Relaxed point defects in CaSc2Te4 (P2/m)

Each is one defect in a periodic cell, named by the atoms that it adds and removes. Nearby atoms may have rearranged, and its site needn't be the most stable one. Unless it was free, the lattice is the bulk crystal's, which may come from another functional.

One interstitial H atom (Ca8HSc16Te32, charge +1), loosely relaxed in r2SCAN+rVV10:
57
Lattice="-4.8797 8.421 -7.212 -4.8797 -8.421 -7.212 -14.3507 0 0.0183" pbc="T T T"
Te -15.617 -2.097 -12.543
Te -8.476 -2.124 -12.511
Te -19.272 -0.004 -12.547
Te -15.618 2.092 -12.544
Te -8.476 2.116 -12.515
Te -11.979 -0.005 -12.285
Sc -21.537 -0.003 -10.924
Sc -10.931 2.337 -10.851
Sc -10.93 -2.344 -10.849
Sc -18.06 -2.119 -10.845
Sc -14.485 -0.002 -10.834
Sc -18.059 2.113 -10.848
Te -16.84 -4.216 -9.191
Te -20.519 -2.089 -9.153
Te -13.352 -2.144 -9.158
Te -16.83 -0.001 -9.192
Te -9.695 -0.004 -9.234
Te -20.515 2.084 -9.156
Te -13.354 2.14 -9.158
Te -16.842 4.209 -9.19
Te -9.637 -4.27 -9.144
Te -9.637 4.268 -9.145
H -8.82 0.02 -7.765
Ca -19.208 -4.203 -7.238
Ca -12.07 -4.237 -7.234
Ca -19.193 -0.003 -7.231
Ca -12.175 -0.002 -7.228
Ca -19.21 4.194 -7.234
Ca -12.069 4.235 -7.235
Te -10.781 -2.095 -5.352
Te -10.782 2.091 -5.352
Te -14.442 -4.216 -5.281
Te -7.295 -4.152 -5.347
Te -17.934 -2.108 -5.304
Te -14.471 -0.003 -5.268
Te -7.275 -0.002 -5.328
Te -17.932 2.099 -5.302
Te -14.441 4.209 -5.281
Te -7.294 4.15 -5.341
Sc -16.772 -4.202 -3.618
Sc -9.638 -4.187 -3.645
Sc -13.212 -2.105 -3.625
Sc -6.03 -2.087 -3.645
Sc -16.786 -0.006 -3.605
Sc -9.645 -0.002 -3.643
Sc -13.212 2.099 -3.625
Sc -6.029 2.08 -3.642
Sc -16.77 4.194 -3.617
Sc -9.636 4.182 -3.645
Te -8.474 -2.092 -1.962
Te -11.97 -0.002 -1.972
Te -4.79 -0.005 -1.988
Te -8.474 2.088 -1.96
Te -15.638 -2.11 -1.911
Te -15.638 2.1 -1.911
Ca -7.146 -0.003 -0.051
Ca -14.339 -0.006 0.007

One interstitial H atom (Ca16HSc32Te64, charge -1), relaxed in r2SCAN+rVV10:
113
Lattice="14.3507 -8.421 -0.0183 -14.3507 -8.421 0.0183 4.5913 -8.421 -14.4424" pbc="T T T"
Ca -9.706 -16.785 -14.389
Ca 4.644 -12.689 -14.407
Te 5.869 -18.948 -12.565
Te 2.198 -21.056 -12.49
Te -1.307 -18.948 -12.525
Te -4.979 -16.839 -12.48
Te 2.198 -16.839 -12.49
Te 9.401 -16.848 -12.515
Te 5.893 -14.771 -12.507
Te -8.457 -14.703 -12.489
Te -1.295 -14.735 -12.526
Te 13.055 -14.739 -12.544
Te -4.95 -12.626 -12.497
Te 2.213 -12.641 -12.471
Te 9.371 -12.636 -12.499
Te -1.287 -10.526 -12.522
Te 5.888 -10.526 -12.504
Te 2.213 -8.412 -12.471
Sc 7.052 -21.017 -10.857
Sc 3.446 -18.948 -10.852
Sc 7.052 -16.879 -10.857
Sc 14.207 -16.842 -10.85
Sc 10.618 -14.743 -10.852
Sc 14.197 -12.633 -10.852
Sc -0.154 -16.841 -10.834
Sc -10.906 -14.733 -10.809
Sc -3.732 -14.73 -10.833
Sc 3.444 -14.741 -10.827
Sc -0.143 -12.632 -10.832
Sc 7.027 -12.636 -10.832
Sc -3.725 -10.527 -10.827
Sc 3.444 -10.526 -10.825
Sc 10.61 -10.527 -10.846
Sc 7.027 -8.417 -10.832
Te 4.702 -21.042 -9.197
Te 1.007 -18.948 -9.155
Te 4.702 -16.854 -9.197
Te -2.505 -16.841 -9.177
Te 11.858 -16.841 -9.188
Te 8.174 -14.768 -9.17
Te -6.176 -14.707 -9.152
Te 15.354 -14.731 -9.161
Te -2.492 -12.633 -9.169
Te 4.68 -12.636 -9.17
Te 11.845 -12.633 -9.195
Te 8.173 -10.527 -9.157
Te 4.68 -8.417 -9.17
Te 8.208 -18.947 -9.136
Te 1.003 -14.744 -9.143
Te 1.002 -10.526 -9.141
Ca 9.424 -12.685 -7.255
Ca 2.335 -21.041 -7.241
Ca 2.335 -16.854 -7.241
Ca -4.926 -16.79 -7.237
Ca -4.862 -12.651 -7.176
Ca 2.279 -12.636 -7.219
Ca -4.862 -8.402 -7.175
Ca 2.279 -8.417 -7.218
Te -0.098 -16.725 -5.379
Te 10.595 -10.527 -5.435
Te -0.098 -4.329 -5.379
Te -3.588 -14.793 -5.266
Te 3.575 -14.736 -5.313
Te -7.293 -12.624 -5.265
Te -0.115 -12.616 -5.278
Te 7.042 -12.645 -5.295
Te -3.598 -10.526 -5.284
Te 3.564 -10.527 -5.307
Te -7.293 -8.429 -5.265
Te -0.116 -8.436 -5.277
Te 7.042 -8.408 -5.295
Te -3.587 -6.26 -5.266
Te 3.575 -6.317 -5.312
Te -10.906 -10.527 -5.227
H 13.027 -10.526 -4.106
Sc 12.044 -12.311 -3.663
Sc 15.134 -10.527 -3.675
Sc 12.044 -8.742 -3.664
Sc 4.697 -16.852 -3.628
Sc 1.126 -14.729 -3.612
Sc 8.317 -14.728 -3.636
Sc -2.456 -12.675 -3.612
Sc 4.721 -12.639 -3.619
Sc -6.045 -10.527 -3.613
Sc 1.122 -10.526 -3.611
Sc 8.275 -10.526 -3.634
Sc -2.457 -8.378 -3.611
Sc 4.721 -8.415 -3.619
Sc 1.126 -6.324 -3.61
Sc 8.318 -6.325 -3.636
Sc 4.698 -4.201 -3.627
Te 2.306 -16.896 -2.029
Te -1.315 -14.802 -1.957
Te -4.808 -12.635 -1.951
Te 2.373 -12.629 -1.956
Te 9.571 -12.611 -2.03
Te -4.808 -8.418 -1.951
Te 2.373 -8.425 -1.955
Te 9.571 -8.443 -2.029
Te -1.315 -6.252 -1.957
Te 2.307 -4.157 -2.028
Te 5.864 -14.741 -1.929
Te -8.49 -10.526 -1.91
Te -1.317 -10.527 -1.923
Te 5.852 -10.528 -1.922
Te 5.865 -6.313 -1.929
Te -1.427 -2.105 -1.492
Ca -0.036 -12.655 -0.039
Ca 7.209 -12.628 -0.049
Ca -7.192 -8.417 -0.004
Ca -0.036 -8.399 -0.039
Ca 7.208 -8.426 -0.049
Ca 7.159 -4.215 -0.023
